Relaxed crystal structures

Zr8C4O (P-4m2), relaxed in r2SCAN:
{"group": "P-4m2", "cell": {"a": 4.634, "c": 9.59}, "sites": [["Zr", "2e", 0, 0, 0.2422], ["Zr", "2f", 0.5, 0.5, 0.2612], ["Zr", "2g", 0, 0.5, 0.0141], ["Zr", "2g", 0, 0.5, 0.487], ["C", "1a", 0, 0, 0], ["C", "1c", 0.5, 0.5, 0.5], ["C", "2g", 0, 0.5, 0.2442], ["O", "1b", 0.5, 0.5, 0]]}

Sc2CO (R-3m), relaxed in PBEsol:
{"group": "R-3m", "cell": {"a": 3.208, "c": 15.717}, "sites": [["Sc", "6c", 0, 0, 0.253], ["C", "3a", 0, 0, 0], ["O", "3b", 0, 0, 0.5]]}

HfZrC2 (P4/nmm), relaxed in r2SCAN:
{"group": "P4/nmm", "origin": 2, "cell": {"a": 3.306, "c": 9.354}, "sites": [["Hf", "2c", 0.25, 0.25, 0.1238], ["Zr", "2c", 0.25, 0.25, 0.6263], ["C", "2c", 0.25, 0.25, 0.3729], ["C", "2c", 0.25, 0.25, 0.877]]}
